Relaxed structures from a DFT study of interstitial O near the interface of amorphous HfO2 on amorphous SiO2

They can include metastable forms and reference structures, such as a clean host or a free molecule. Learned potentials proposed many of the starting structures, and made any amorphous part.

A periodic cell (Hf40O151Si35), relaxed in r2SCAN:
226
Lattice="11 0 0 0 11 0 0 0 24.3671" pbc="T T T"
O 3.023 1.752 0.038
Hf 8.068 7.37 0.024
O 3.3 8.63 0.019
Hf 3.642 10.798 0.328
O 7.373 1.08 0.352
O 1.191 3.255 0.604
O 0.921 8.558 1.008
O 9.396 2.796 1.065
Hf 10.581 4.612 1.101
O 8.875 5.825 1.105
Hf 4.561 7.312 1.09
O 5.233 9.51 1.279
O 8.873 8.752 1.441
O 6.458 6.721 1.461
Hf 7.396 10.347 1.476
Hf 10.892 10.491 1.656
O 1.944 10.874 1.784
O 9.081 0.249 2.124
O 4.088 0.859 2.093
Hf 2.207 2.11 2.161
O 0.56 5.827 2.339
O 4.422 9.125 2.426
O 3.893 3.395 2.547
O 3.264 6.692 2.458
Hf 7.551 5.175 2.551
O 7.271 3.097 2.745
O 0.181 1.369 2.796
O 6.325 0.373 2.877
Hf 9.214 2.081 3.134
Hf 5.521 2.164 3.057
O 9.543 4.318 3.074
Hf 1.299 7.541 3.166
O 10.934 9.147 3.194
O 7.359 9.286 3.344
O 1.377 3.501 3.464
Hf 9.063 8.292 3.478
O 5.74 5.238 3.619
Hf 3.207 10.437 3.557
Hf 3.721 5.088 3.713
O 7.977 6.573 3.966
O 2.559 1.239 4.099
Hf 0.108 4.908 4.392
O 10.61 7.025 4.437
O 2.491 8.743 4.361
O 8.293 0.805 4.475
O 1.958 5.992 4.638
Hf 6.449 10.385 4.772
O 5.498 1.733 4.951
O 10.071 2.791 5.005
O 4.451 10.301 5.08
Hf 1.082 2.109 5.159
O 3.759 3.883 5.363
Hf 6.469 6.26 5.43
O 5.992 8.316 5.357
O 9.146 9.021 5.408
O 4.371 6.354 5.487
O 0.17 0.3 5.798
O 7.341 4.452 5.812
O 1.203 3.959 5.932
Hf 9.085 0.102 6.147
Hf 4.09 8.438 6.113
O 10.024 5.323 6.163
Hf 9.829 7.324 6.414
Hf 4.374 2.306 6.527
Hf 8.899 3.626 6.604
Hf 2.675 5.231 6.609
O 7.148 10.65 6.669
O 2.358 1.691 6.756
O 7.905 6.88 6.944
O 8.425 1.752 7.143
O 0.521 8.13 7.133
O 2.759 9.819 7.338
Hf 0.818 10.178 7.336
O 3.139 7.093 7.451
O 4.858 0.6 7.55
O 5.9 2.915 7.74
O 5.045 8.793 7.869
O 9.765 10.232 7.864
O 3.394 3.757 7.99
O 1.219 5.577 8.047
O 10.978 3.08 8.089
Hf 6.75 1.022 8.249
O 5.704 5.809 8.182
O 8.73 4.259 8.548
Hf 1.787 2.317 8.632
O 0.822 0.531 8.804
Hf 7.696 6.081 8.825
Hf 1.677 7.466 8.823
O 9.739 6.618 9.044
Hf 4.011 10.396 8.97
Hf 10.757 4.694 9.224
Hf 5.072 4.09 9.329
Hf 4.875 7.419 9.32
O 3.329 1.323 9.55
O 0.441 8.991 9.588
O 6.092 10.487 9.575
O 8.405 1.202 9.663
O 3.17 8.574 9.67
O 6.93 7.644 9.768
Hf 10.028 10.895 9.805
O 3.693 5.883 9.946
O 5.945 2.251 10.155
O 6.841 4.709 10.228
O 1.36 3.611 10.312
O 0.975 6.308 10.493
Hf 7.95 3.009 10.601
O 9.036 9.313 10.653
Hf 10.379 7.719 10.834
O 9.822 3.791 10.922
Hf 7.033 9.378 10.985
O 3.967 3.705 11.073
O 10.768 0.962 11.239
O 5.118 8.355 11.281
O 3.942 10.637 11.291
Hf 4.239 1.717 11.443
Hf 2.556 5.128 11.469
O 8.99 6.638 11.842
Hf 0.244 2.693 11.931
O 7.341 10.918 12.148
Si 4.198 9.334 12.21
O 2.36 1.928 12.317
O 7.877 2.47 12.463
O 0.316 8.029 12.518
O 7.266 8.206 12.931
O 5.467 1.582 12.979
O 1.071 4.424 12.953
O 3.512 5.96 12.992
O 2.924 8.733 12.993
Si 7.043 1.205 13.072
Si 8.41 7.06 13.265
O 5.243 9.74 13.419
Si 1.873 1.484 13.828
O 0.356 2.003 13.813
O 1.986 10.911 13.986
O 7.737 5.859 14.1
Si 0.054 7.705 14.068
Si 6.211 8.672 14.139
O 9.719 4.214 14.246
Si 4.366 6.054 14.348
O 9.446 7.827 14.258
Si 0.302 4.663 14.401
O 5.412 7.313 14.431
Si 2.312 9.401 14.353
O 7.572 0.882 14.575
O 5.115 4.621 14.559
O 0.468 6.248 14.587
O 2.878 2.196 14.854
O 0.96 8.732 14.913
Si 8.457 4.804 15.104
O 7.139 9.357 15.273
O 3.429 9.333 15.516
O 7.291 3.836 15.711
O 3.499 6.285 15.714
Si 7.821 10.799 15.732
O 0.832 3.998 15.764
Si 5.671 3.918 15.918
O 5.044 2.448 16.227
O 9.39 10.791 16.222
Si 3.486 2.018 16.339
O 9.174 5.548 16.349
O 0.458 1.484 16.692
O 3.158 0.542 16.88
Si 1.011 3.002 17.015
Si 3.442 9.969 16.998
O 7.029 0.213 17.067
O 5.125 4.825 17.169
Si 4.217 6.181 17.167
Si 10.225 0.638 17.348
O 2.607 2.977 17.312
O 5.289 7.357 17.482
O 4.87 9.897 17.66
Si 8.948 5.72 17.934
O 2.457 9.082 17.916
O 9.273 1.79 18.004
O 7.613 6.522 18.18
Si 6.277 10.36 18.191
O 0.229 3.507 18.343
O 3.065 6.426 18.279
O 8.722 4.275 18.607
O 10.193 6.498 18.581
Si 6.439 7.479 18.617
O 7.027 8.988 18.623
O 10.787 10.706 18.578
Si 9.751 3.076 18.862
Si 2.632 7.852 18.959
O 6.136 0.29 19.489
O 1.25 7.64 19.692
Si 10.718 7.271 19.888
Si 10.173 10.27 20.034
O 8.752 0.003 20.065
O 5.916 6.998 20.078
O 3.692 8.291 20.105
O 9.942 8.675 20.109
O 9.742 2.782 20.453
Si 7.288 0.354 20.608
Si 4.676 7.412 21.04
O 7.287 1.871 21.114
O 10.617 6.32 21.19
O 0.06 10.74 21.333
Si 8.534 2.817 21.519
O 3.868 6.137 21.627
O 7.886 4.278 21.72
O 7.013 10.236 21.714
O 5.215 8.341 22.252
O 5.324 4.21 22.596
O 1.127 1.746 22.669
Si 0.559 0.214 22.799
O 2.72 3.969 22.84
Si 3.959 5.051 22.841
Si 10.832 6.682 22.755
Si 6.011 9.64 22.789
O 9.071 2.262 22.941
Si 6.852 4.64 22.919
O 1.225 7.567 22.895
O 6.986 6.205 23.19
O 9.616 7.613 23.234
O 1.844 10.206 23.302
O 4.974 10.766 23.283
Si 1.997 2.748 23.612
O 10.924 5.359 23.672
Si 1.726 8.637 23.973
O 6.969 9.154 24.035
O 10.604 10.991 24.069
O 7.282 3.721 24.226
O 4.034 5.861 24.236
Si 8.243 2.375 24.345

A periodic cell (Hf40O151Si35, charge +2), relaxed in HSE06:
226
Lattice="11 0 0 0 11 0 0 0 24.3671" pbc="T T T"
O 3.038 1.706 0.041
Hf 3.62 10.701 0.316
O 7.493 1.112 0.39
O 1.212 3.217 0.571
O 0.915 8.45 0.786
O 9.387 2.874 1.085
Hf 10.578 4.632 1.059
O 8.918 5.895 1.118
Hf 4.558 7.3 1.064
O 5.181 9.508 1.293
O 6.481 6.776 1.424
O 8.999 8.843 1.426
Hf 10.799 10.115 1.353
Hf 7.507 10.421 1.506
O 1.722 10.933 1.75
O 3.998 0.808 2.138
Hf 2.253 2.047 2.053
O 9.335 0.326 2.157
O 4.242 9.163 2.32
O 0.546 5.722 2.412
Hf 7.555 5.233 2.522
O 3.268 6.682 2.462
O 3.759 3.393 2.635
O 6.35 0.437 2.816
O 7.184 3.13 2.755
O 0.21 1.995 2.963
Hf 5.439 2.158 3.062
O 9.43 4.343 3.123
O 0.031 9.014 3.117
Hf 9.013 2.163 3.179
O 0.93 3.197 3.332
Hf 1.347 7.41 3.256
O 7.469 9.38 3.358
O 5.778 5.303 3.583
Hf 9.137 8.317 3.576
Hf 3.053 10.41 3.573
Hf 3.817 5.164 3.766
O 7.982 6.633 3.942
O 2.37 1.217 4.078
O 2.484 8.679 4.413
O 8.26 0.81 4.51
Hf 10.944 4.907 4.474
O 10.614 6.989 4.533
O 1.956 5.897 4.607
Hf 6.405 10.425 4.761
O 5.447 1.714 4.933
O 4.384 10.326 4.997
O 9.968 2.819 5.066
Hf 0.987 2.027 5.31
O 5.955 8.381 5.314
O 3.766 3.891 5.361
Hf 6.499 6.334 5.424
O 4.397 6.371 5.474
O 9.196 8.989 5.482
O 1.189 3.947 5.811
O 7.282 4.487 5.791
O 0.122 0.258 5.913
Hf 4.058 8.479 6.129
Hf 9.035 0.061 6.214
O 9.948 5.298 6.229
Hf 4.353 2.324 6.553
Hf 2.662 5.211 6.616
Hf 9.812 7.289 6.581
O 7.09 10.651 6.647
Hf 8.776 3.616 6.655
O 2.338 1.725 6.794
O 7.835 6.892 6.97
O 8.378 1.73 7.181
O 0.554 8.078 7.152
O 2.732 9.861 7.329
O 3.114 7.079 7.401
Hf 0.77 10.089 7.487
O 4.837 0.622 7.552
O 5.891 2.938 7.737
O 5.013 8.798 7.877
O 9.694 10.226 7.938
O 3.389 3.762 7.991
O 1.211 5.529 8.017
O 10.978 3.081 8.065
Hf 6.703 1.049 8.298
O 5.672 5.824 8.261
O 8.689 4.274 8.585
Hf 1.759 2.308 8.702
O 0.769 0.547 8.872
Hf 7.657 6.106 8.885
O 9.729 6.663 8.899
Hf 1.724 7.386 8.86
Hf 3.996 10.411 8.986
Hf 10.73 4.685 9.219
Hf 5.053 4.097 9.34
Hf 4.858 7.451 9.359
O 0.483 8.952 9.523
O 3.322 1.332 9.568
O 6.066 10.51 9.583
O 8.365 1.272 9.695
O 3.159 8.607 9.651
O 6.911 7.695 9.767
Hf 9.946 0.005 9.861
O 3.556 5.975 9.941
O 5.92 2.284 10.146
O 1.323 3.607 10.326
O 6.802 4.744 10.271
O 0.887 6.262 10.461
Hf 7.917 3.063 10.66
O 9.04 9.36 10.655
Hf 10.376 7.756 10.794
O 9.804 3.806 10.923
Hf 7.024 9.404 11.014
O 3.94 3.745 11.061
O 10.731 0.991 11.308
O 5.096 8.392 11.282
O 3.933 10.662 11.314
Hf 4.204 1.74 11.478
Hf 2.531 5.147 11.517
O 8.932 6.66 11.694
Hf 0.218 2.726 11.988
O 7.347 10.959 12.135
Si 4.19 9.361 12.239
O 2.34 1.974 12.348
O 7.861 2.502 12.502
O 0.326 7.958 12.47
O 7.258 8.201 12.884
O 5.461 1.597 12.967
O 1.054 4.456 12.976
O 3.507 5.957 13.03
O 2.919 8.755 13.012
Si 7.034 1.223 13.088
Si 8.386 7.021 13.156
O 5.263 9.741 13.424
Si 1.864 1.499 13.862
O 0.359 2.046 13.857
O 7.728 5.793 13.949
O 1.956 10.924 13.949
Si 0.045 7.686 14.033
O 9.433 7.757 14.148
Si 6.236 8.664 14.129
O 9.742 4.255 14.321
Si 4.384 6.056 14.38
O 5.442 7.308 14.412
Si 2.272 9.426 14.358
Si 0.323 4.687 14.455
O 7.55 0.882 14.578
O 5.113 4.617 14.575
O 0.5 6.271 14.626
O 2.902 2.149 14.885
O 0.894 8.77 14.855
Si 8.425 4.851 15.079
O 7.191 9.346 15.231
O 3.357 9.355 15.541
O 7.303 3.842 15.676
Si 7.847 10.79 15.713
O 0.872 4.014 15.799
O 3.581 6.314 15.774
Si 5.692 3.9 15.918
O 9.425 10.808 16.148
O 5.087 2.422 16.207
O 8.989 5.74 16.307
Si 3.537 1.997 16.364
O 0.514 1.474 16.665
O 3.241 0.538 16.955
Si 1.072 2.983 17.024
Si 3.469 9.959 17.032
O 7.071 0.167 17.062
O 5.163 4.774 17.19
Si 4.335 6.175 17.209
Si 10.268 0.622 17.288
O 2.663 2.969 17.317
O 5.499 7.264 17.487
O 4.931 9.804 17.614
Si 8.994 5.731 17.917
O 9.331 1.745 17.993
O 2.503 9.094 17.988
Si 6.313 10.317 18.18
O 3.231 6.476 18.349
O 0.306 3.447 18.367
O 8.806 4.229 18.445
O 10.33 6.427 18.482
O 7.772 6.512 18.528
O 10.802 10.644 18.485
Si 6.536 7.465 18.708
O 7.089 8.98 18.654
Si 9.806 3.046 18.819
Si 2.697 7.862 19.021
O 6.177 0.254 19.478
O 1.316 7.545 19.711
Si 10.771 7.208 19.814
Si 10.219 10.213 19.941
O 10.006 8.62 20.021
O 5.91 7.053 20.146
O 8.803 10.944 20.082
O 3.686 8.347 20.218
O 9.753 2.807 20.418
Si 7.335 0.322 20.589
O 7.343 1.836 21.106
O 10.568 6.274 21.129
Si 4.691 7.458 21.11
O 0.172 10.7 21.193
Si 8.558 2.82 21.484
O 7.886 4.269 21.684
O 3.887 6.177 21.699
O 7.028 10.256 21.744
O 5.268 8.352 22.344
O 1.177 1.698 22.635
O 5.349 4.222 22.588
Si 0.615 0.162 22.663
Si 10.831 6.652 22.673
O 1.253 7.507 22.724
O 2.76 3.937 22.84
Si 3.981 5.04 22.849
Si 6.051 9.676 22.836
O 9.115 2.322 22.928
Si 6.877 4.645 22.885
O 7.046 6.203 23.184
O 9.653 7.604 23.215
O 1.895 10.162 23.216
O 4.995 10.786 23.344
Si 2.026 2.71 23.576
O 10.941 5.364 23.648
Si 1.77 8.563 23.789
O 10.595 10.875 23.872
O 7.02 9.224 24.104
O 7.3 3.744 24.21
Si 8.291 2.43 24.32
O 4.057 5.804 24.277
O 3.314 8.567 24.295
Hf 8.087 7.394 24.351

A periodic cell (Hf40O151Si35, charge +1, net moment 1 μB), relaxed in HSE06:
226
Lattice="11 0 0 0 11 0 0 0 24.3671" pbc="T T T"
O 3.007 1.725 0.059
Hf 3.603 10.748 0.33
O 7.441 1.114 0.39
O 1.187 3.236 0.591
O 0.848 8.494 0.759
O 9.4 2.846 1.072
Hf 10.588 4.637 1.086
O 8.898 5.873 1.103
Hf 4.552 7.318 1.081
O 5.185 9.513 1.288
O 6.469 6.765 1.426
O 8.987 8.82 1.421
Hf 10.813 10.171 1.394
Hf 7.474 10.399 1.498
O 1.769 10.898 1.763
O 9.252 0.283 2.118
O 4.009 0.816 2.126
Hf 2.201 2.085 2.137
O 0.528 5.811 2.386
O 4.316 9.148 2.366
Hf 7.555 5.21 2.52
O 3.266 6.691 2.479
O 3.829 3.392 2.6
O 7.219 3.122 2.748
O 6.331 0.396 2.838
O 0.197 1.697 3.009
Hf 5.475 2.153 3.049
O 9.482 4.343 3.087
O 0.025 9.034 3.125
Hf 9.117 2.139 3.158
Hf 1.351 7.44 3.282
O 7.449 9.339 3.342
O 1.216 3.435 3.429
Hf 9.13 8.302 3.545
O 5.769 5.292 3.591
Hf 3.111 10.426 3.573
Hf 3.795 5.129 3.75
O 7.99 6.609 3.939
O 2.487 1.23 4.104
O 2.499 8.711 4.431
O 8.285 0.808 4.477
Hf 0.002 4.909 4.451
O 10.622 7.007 4.535
O 1.96 5.929 4.634
Hf 6.429 10.399 4.756
O 5.465 1.734 4.931
O 4.422 10.316 5.024
O 9.988 2.849 5.051
Hf 1.009 2.088 5.195
O 5.976 8.361 5.326
O 3.749 3.892 5.363
Hf 6.494 6.315 5.417
O 4.395 6.366 5.481
O 9.185 9.004 5.451
O 0.135 0.299 5.844
O 7.294 4.487 5.806
O 1.175 3.961 5.899
Hf 4.075 8.466 6.125
Hf 9.053 0.096 6.179
O 9.968 5.318 6.223
Hf 4.348 2.309 6.533
Hf 9.816 7.309 6.544
Hf 8.813 3.638 6.642
Hf 2.661 5.218 6.623
O 7.115 10.663 6.644
O 2.335 1.715 6.769
O 7.854 6.896 6.965
O 0.542 8.129 7.147
O 8.39 1.75 7.16
O 2.747 9.845 7.334
O 3.125 7.088 7.424
Hf 0.795 10.161 7.396
O 4.842 0.613 7.549
O 5.88 2.927 7.737
O 5.024 8.801 7.878
O 9.734 10.244 7.892
O 3.386 3.761 7.992
O 1.211 5.568 8.033
O 10.972 3.09 8.108
O 5.684 5.82 8.242
Hf 6.715 1.045 8.273
O 8.704 4.279 8.584
Hf 1.772 2.323 8.656
O 0.797 0.547 8.834
Hf 1.692 7.445 8.831
Hf 7.666 6.101 8.868
O 9.736 6.667 8.936
Hf 3.998 10.41 8.979
Hf 10.744 4.703 9.229
Hf 5.057 4.098 9.341
Hf 4.858 7.44 9.345
O 3.322 1.334 9.563
O 0.455 8.989 9.559
O 6.071 10.509 9.577
O 8.382 1.239 9.674
O 3.158 8.596 9.659
O 6.909 7.68 9.769
Hf 9.992 10.958 9.829
O 3.63 5.928 9.958
O 5.931 2.275 10.148
O 1.346 3.625 10.328
O 6.818 4.727 10.256
O 0.925 6.297 10.466
Hf 7.935 3.039 10.629
O 9.035 9.349 10.649
Hf 10.376 7.751 10.805
O 9.815 3.805 10.928
Hf 7.024 9.4 10.993
O 3.951 3.73 11.077
O 10.746 0.989 11.27
O 5.098 8.387 11.28
O 3.932 10.656 11.309
Hf 4.216 1.734 11.464
Hf 2.544 5.146 11.502
O 8.94 6.651 11.722
Hf 0.237 2.719 11.956
O 7.335 10.937 12.145
Si 4.186 9.354 12.229
O 2.349 1.957 12.346
O 7.87 2.483 12.477
O 0.315 7.958 12.493
O 7.253 8.196 12.887
O 5.465 1.594 12.97
O 1.048 4.45 12.975
O 3.501 5.956 13.038
O 2.908 8.754 13
Si 7.037 1.218 13.077
Si 8.382 7.021 13.171
O 5.245 9.733 13.429
O 0.355 2.048 13.838
Si 1.855 1.489 13.85
O 7.718 5.795 13.967
Si 0.035 7.672 14.049
O 1.916 10.912 13.95
Si 6.228 8.663 14.123
O 9.423 7.753 14.174
O 9.728 4.245 14.34
Si 2.259 9.417 14.347
Si 0.313 4.669 14.45
Si 4.379 6.055 14.383
O 5.438 7.306 14.422
O 7.56 0.887 14.572
O 5.106 4.614 14.582
O 0.483 6.253 14.637
O 2.889 2.126 14.887
O 0.897 8.746 14.873
Si 8.415 4.851 15.092
O 7.182 9.349 15.226
O 3.351 9.359 15.525
O 7.294 3.839 15.689
Si 7.845 10.789 15.703
O 0.864 3.998 15.799
O 3.577 6.311 15.78
Si 5.682 3.893 15.922
O 5.075 2.416 16.208
O 9.42 10.797 16.153
O 8.971 5.742 16.323
Si 3.526 1.986 16.363
O 0.504 1.461 16.671
O 3.239 0.529 16.966
Si 1.06 2.971 17.026
Si 3.467 9.949 17.017
O 7.068 0.167 17.053
O 5.149 4.761 17.197
Si 4.327 6.164 17.215
Si 10.258 0.611 17.295
O 2.651 2.958 17.318
O 5.492 7.249 17.501
O 4.935 9.787 17.583
Si 8.983 5.728 17.932
O 9.319 1.739 17.993
O 2.506 9.082 17.975
Si 6.309 10.308 18.162
O 0.295 3.433 18.372
O 8.8 4.222 18.448
O 3.219 6.464 18.351
O 10.315 6.429 18.497
O 10.787 10.641 18.5
O 7.759 6.499 18.554
O 7.087 8.973 18.64
Si 6.528 7.46 18.721
Si 9.793 3.036 18.826
Si 2.691 7.856 19.016
O 6.154 0.243 19.457
O 1.305 7.553 19.7
Si 10.764 7.209 19.83
O 10.001 8.622 20.041
Si 10.2 10.217 19.96
O 8.774 10.933 20.076
O 5.903 7.067 20.161
O 3.677 8.342 20.21
O 9.726 2.796 20.423
Si 7.304 0.312 20.579
O 7.311 1.828 21.084
O 10.582 6.271 21.139
Si 4.672 7.454 21.12
O 0.137 10.727 21.211
Si 8.524 2.806 21.487
O 7.855 4.255 21.686
O 3.874 6.165 21.689
O 6.986 10.239 21.721
O 5.226 8.351 22.357
O 1.159 1.729 22.638
O 5.331 4.224 22.615
Si 0.601 0.193 22.679
Si 10.836 6.66 22.688
O 1.251 7.529 22.728
Si 6.024 9.672 22.838
O 9.073 2.294 22.925
O 2.74 3.952 22.859
Si 6.863 4.645 22.902
Si 3.964 5.048 22.866
O 7.035 6.205 23.179
O 9.639 7.602 23.199
O 1.883 10.188 23.201
O 4.983 10.79 23.345
Si 2.004 2.727 23.604
O 10.947 5.377 23.663
Si 1.745 8.599 23.797
O 10.597 10.921 23.902
O 7.013 9.211 24.08
O 7.299 3.746 24.221
Si 8.272 2.416 24.333
O 4.035 5.835 24.276
O 3.276 8.6 24.344
Hf 8.089 7.389 24.357

A periodic cell (Hf40O151Si35, charge +1, net moment 1 μB), relaxed in HSE06:
226
Lattice="11 0 0 0 11 0 0 0 24.3671" pbc="T T T"
Hf 8.028 7.375 0.054
Si 8.067 2.528 0.161
Hf 3.304 10.743 0.302
O 1.208 3.325 0.506
O 0.83 8.572 0.508
O 7.116 1.387 0.879
Hf 4.565 7.176 0.891
O 9.329 2.965 1.105
Hf 10.666 4.713 1.119
Hf 10.79 10.22 1.121
O 1.437 0.361 1.225
O 8.947 5.985 1.227
O 8.976 8.891 1.28
O 6.444 6.68 1.482
Hf 7.477 10.415 1.613
O 3.961 0.852 1.935
O 4.305 9.204 1.904
O 9.255 0.348 1.976
Hf 2.221 2.13 2.019
O 2.861 9.364 1.996
O 0.643 5.981 2.328
O 3.445 6.687 2.429
O 4.021 3.407 2.55
Hf 7.633 5.26 2.673
Hf 5.59 2.083 2.809
O 7.312 3.179 2.903
O 0.137 9.114 2.899
O 5.97 0.017 2.988
O 0.247 1.868 2.968
Hf 9.166 2.164 3.156
O 9.656 4.345 3.165
Hf 1.628 7.684 3.199
O 7.493 9.172 3.196
O 1.378 3.533 3.368
Hf 9.296 8.287 3.377
Hf 3.721 10.527 3.604
Hf 3.917 5.106 3.769
O 5.894 5.333 3.76
O 2.5 1.073 3.942
O 8.179 6.615 4.051
O 8.209 0.698 4.305
Hf 0.201 5.129 4.345
O 10.829 7.215 4.452
O 2.782 8.803 4.494
O 2.109 6.04 4.573
O 5.267 1.862 4.691
Hf 6.714 10.08 4.876
Hf 1.112 2.1 5.055
O 9.954 2.475 5.159
O 9.115 9.095 5.233
O 3.669 3.886 5.344
O 4.735 10.247 5.254
O 6.114 8.197 5.406
O 0.236 0.282 5.647
Hf 6.549 6.188 5.627
O 4.451 6.284 5.601
O 1.128 4.009 5.805
O 7.501 4.452 5.888
O 10.065 5.462 6.044
Hf 9.162 0.473 6.082
Hf 4.135 8.398 6.162
Hf 9.819 7.454 6.319
Hf 4.388 2.292 6.45
Hf 2.651 5.229 6.628
O 2.359 1.715 6.678
Hf 9.101 3.714 6.692
O 7.295 10.75 6.671
O 8.008 6.933 7.042
O 0.474 8.19 7.135
O 8.373 1.912 7.196
Hf 0.854 10.229 7.213
O 3.083 7.099 7.422
O 2.783 9.797 7.354
O 4.875 0.617 7.549
O 5.857 2.942 7.677
O 9.809 10.376 7.71
O 5.072 8.776 7.919
O 3.376 3.763 7.959
O 0.009 3.166 8.063
O 1.195 5.613 8.051
O 5.791 5.843 8.161
Hf 6.741 1.065 8.279
Hf 1.802 2.333 8.604
O 8.819 4.334 8.596
O 0.846 0.556 8.694
Hf 1.649 7.517 8.815
Hf 7.76 6.112 8.922
Hf 4.028 10.386 8.968
O 9.775 6.614 9.239
Hf 5.103 4.092 9.302
Hf 10.802 4.735 9.328
Hf 4.906 7.416 9.387
O 3.319 1.315 9.527
O 0.415 9.032 9.603
O 6.095 10.505 9.599
O 8.415 1.199 9.664
O 3.18 8.544 9.672
Hf 10.067 10.876 9.721
O 6.941 7.652 9.846
O 3.776 5.839 9.945
O 5.965 2.258 10.097
O 6.866 4.689 10.221
O 1.377 3.606 10.319
O 1.042 6.345 10.52
Hf 7.964 2.98 10.642
O 9.043 9.349 10.648
Hf 10.397 7.77 10.919
O 3.97 3.681 11.04
O 9.837 3.756 10.96
Hf 7.047 9.414 11.028
O 10.82 0.972 11.121
O 5.123 8.377 11.309
O 3.907 10.621 11.285
Hf 4.195 1.706 11.426
Hf 2.584 5.121 11.475
Hf 0.266 2.653 11.946
O 9.005 6.701 11.922
Si 4.185 9.343 12.232
O 7.341 10.937 12.203
O 2.358 1.892 12.354
O 7.835 2.472 12.499
O 0.333 8.04 12.602
O 5.42 1.594 12.941
O 1.079 4.383 12.98
O 3.522 5.952 12.987
O 7.281 8.248 13.002
O 2.943 8.72 13.045
Si 6.983 1.22 13.105
Si 8.418 7.098 13.348
O 5.231 9.764 13.428
O 0.332 1.935 13.804
Si 1.851 1.43 13.859
O 1.958 10.861 14.017
O 7.748 5.872 14.146
Si 0.064 7.689 14.144
O 9.702 4.179 14.232
Si 6.178 8.694 14.171
Si 4.363 6.053 14.35
O 9.46 7.844 14.346
Si 0.283 4.625 14.421
O 5.393 7.321 14.418
Si 2.333 9.371 14.415
O 7.388 0.928 14.644
O 5.1 4.617 14.554
O 0.44 6.207 14.609
O 2.825 2.142 14.904
O 1.009 8.67 14.997
Si 8.437 4.751 15.098
O 7.043 9.399 15.337
O 3.451 9.352 15.58
O 7.254 3.79 15.675
O 3.494 6.276 15.711
O 0.772 3.964 15.805
Si 7.678 10.855 15.796
Si 5.641 3.895 15.907
O 4.995 2.441 16.231
O 9.258 10.901 16.193
Si 3.447 1.995 16.384
O 9.152 5.414 16.379
O 0.38 1.484 16.728
O 3.162 0.526 16.963
Si 0.963 2.983 17.068
Si 3.426 9.951 17.081
O 6.928 0.228 17.177
O 5.113 4.803 17.16
Si 4.227 6.167 17.155
Si 10.132 0.644 17.345
O 2.559 2.951 17.346
O 5.316 7.332 17.429
O 4.816 9.849 17.824
Si 8.929 5.634 17.95
O 2.411 9.049 17.954
O 9.261 1.747 18.172
O 7.579 6.405 18.198
O 3.114 6.419 18.296
Si 6.258 10.287 18.287
O 0.224 3.452 18.439
O 10.635 10.558 18.444
O 10.173 6.481 18.495
O 7.088 8.919 18.535
Si 6.453 7.436 18.571
O 8.747 4.24 18.727
Si 9.761 3.036 19.011
Si 2.614 7.813 18.984
O 6.133 0.028 19.706
O 1.24 7.484 19.684
Si 10.693 7.181 19.834
Si 10.161 10.181 19.944
O 5.896 7.038 20.044
O 9.966 8.596 20.111
O 3.631 8.294 20.157
O 8.746 10.87 20.232
O 9.726 2.775 20.623
Si 7.305 0.298 20.764
O 7.269 1.884 21.006
Si 4.701 7.471 21.035
O 0.239 10.766 21.017
O 10.457 6.196 21.101
Si 8.447 2.794 21.613
O 3.926 6.197 21.673
O 7.876 4.28 21.855
O 7.066 10.45 22.117
O 5.321 8.439 22.188
Si 0.579 0.174 22.529
O 5.305 4.175 22.527
O 1.089 1.724 22.609
Si 10.719 6.629 22.635
O 1.137 7.481 22.56
O 2.659 3.955 22.658
Si 3.923 4.987 22.752
Si 6.773 4.689 22.963
Si 5.937 9.706 22.962
O 1.868 10.161 23.023
O 8.725 2.162 23.094
O 6.855 6.26 23.234
O 9.49 7.533 23.153
Si 1.982 2.749 23.505
O 4.86 10.747 23.497
Si 1.756 8.539 23.575
O 10.447 10.808 23.595
O 10.867 5.389 23.66
O 3.303 8.429 24.054
O 3.973 5.651 24.228
O 3.069 1.826 24.278
O 7.146 3.875 24.36
O 6.69 9.136 24.357
